Relaxed structures: Hg0.625Zn0.375S0.8125Te0.1875/Zn0.0625Cd0.9375S on Zn0.0625Cd0.9375S(001)

Each layer is strained to the substrate's lattice, and an alloy is one quasirandom cell.

Bulk Hg0.625Zn0.375S0.8125Te0.1875, strained in its (001) plane (10 Hg, 13 S, 3 Te and 6 Zn atoms), relaxed in r2SCAN+rVV10:
32
Lattice="8.2477 0 0 0 8.2477 0 0 0 11.617" pbc="T T T"
Hg 4.161 8.21 0.449
Zn 4.094 4.148 0.777
Hg 0.286 0.179 0.919
Hg 0.001 4.221 0.968
S 2.25 4.22 2.244
S 5.972 4.228 2.215
Te 6.173 8.176 2.336
S 2.301 8.16 2.381
Zn 2.3 6.159 3.606
Hg 2.123 2.096 3.719
Zn 5.936 5.989 3.746
Hg 6.099 2.237 3.819
Te 0.023 6.008 4.965
S 0.016 2.183 5.186
S 4.092 6.143 5.182
S 4.089 2.058 5.347
Hg 8.184 0.009 6.542
Zn 4.107 4.1 6.475
Zn 4.105 8.229 6.475
Zn 0.021 3.998 6.61
S 2.102 4.036 7.711
S 6.152 4.026 7.711
S 2.21 0.047 7.839
S 5.975 0.039 7.882
Hg 2.139 6.112 9.133
Hg 5.948 6.082 9.183
Hg 2.071 2.096 9.398
Hg 6.172 2.094 9.462
Te 8.207 6.286 10.775
S 0.028 2.164 10.925
S 4.04 5.974 10.904
S 4.092 2.256 10.989

A superlattice of the two layers (22 Cd, 15 Hg, 43 S, 5 Te and 11 Zn atoms), relaxed in r2SCAN:
96
Lattice="8.2477 0 0 0 8.2477 0 0 0 34.9223" pbc="T T T"
Hg 4.104 0.035 0.534
Zn 4.094 4.167 0.737
Hg 0.236 8.236 0.822
Hg 0.014 4.246 0.923
S 2.253 4.24 2.208
S 5.984 4.248 2.164
Te 6.178 8.159 2.325
S 2.228 8.142 2.364
Zn 2.306 6.15 3.595
Hg 2.094 2.101 3.676
Zn 5.932 5.983 3.72
Hg 6.138 2.251 3.759
Te 0.021 5.991 4.938
S 0.017 2.172 5.171
S 4.095 6.138 5.152
S 4.098 2.057 5.273
Zn 4.108 4.089 6.427
Zn 4.111 8.242 6.435
Hg 8.19 8.232 6.521
Zn 0.018 3.99 6.588
S 2.11 4.03 7.67
S 6.142 4.02 7.673
S 2.223 0.028 7.805
S 5.972 0.022 7.846
Hg 2.151 6.09 9.114
Hg 5.942 6.064 9.165
Hg 2.096 2.083 9.348
Hg 6.148 2.079 9.417
Te 8.209 6.278 10.737
S 0.027 2.161 10.835
S 4.045 5.94 10.902
S 4.091 2.253 10.966
Hg 4.131 8.196 12.018
Zn 4.101 4.123 12.423
Hg 0.25 0.207 12.466
Hg 0.002 4.188 12.511
S 2.214 4.175 13.848
S 6.018 4.166 13.835
S 2.264 8.158 13.918
Te 6.16 8.184 13.89
Zn 2.214 6.156 15.139
Hg 2.086 2.038 15.337
Zn 6.034 5.986 15.285
Hg 6.157 2.176 15.483
S 4.096 6.144 16.586
Te 0.035 6.197 16.635
S 0.043 1.966 16.903
S 4.082 2.108 16.925
Zn 0.021 0.051 18.24
Cd 4.145 8.159 18.157
Cd 0.055 4.039 18.349
Cd 4.096 4.233 18.259
S 1.983 8.227 19.566
S 6.299 8.234 19.558
S 6.171 4.133 19.711
S 2.106 4.133 19.795
Cd 2.09 1.986 21.13
Cd 6.173 2.017 21.1
Cd 6.218 6.227 21.127
Cd 2.045 6.253 21.166
S 0 2.063 22.576
S 4.139 2.052 22.62
S 4.141 6.204 22.601
S 8.245 6.198 22.636
Cd 0.004 0.029 24.072
Cd 0.005 4.11 24.071
Cd 4.124 4.136 24.093
Cd 4.127 8.244 24.098
S 2.056 0.01 25.547
S 6.199 0.01 25.54
S 2.048 4.139 25.584
S 6.205 4.139 25.576
Cd 2.028 2.053 27.04
Cd 6.216 2.052 27.022
Cd 6.221 6.222 27.035
Cd 2.026 6.22 27.052
S 4.13 2.063 28.444
S 4.131 6.222 28.464
S 8.237 1.939 28.562
S 8.238 6.345 28.581
Cd 8.218 4.136 29.849
Cd 4.127 0.029 29.946
Zn 8.228 0.029 29.947
Cd 4.165 4.132 29.881
S 1.943 0.039 31.28
S 6.29 0.04 31.316
S 2.059 4.121 31.264
S 6.201 4.122 31.364
Cd 2.042 6.175 32.699
Cd 2.004 2.106 32.771
Cd 6.183 6.207 32.792
Cd 6.224 2.072 32.866
S 4.08 6.052 34.221
S 0.028 6.203 34.205
S 0.031 2.126 34.345
S 4.08 2.261 34.257
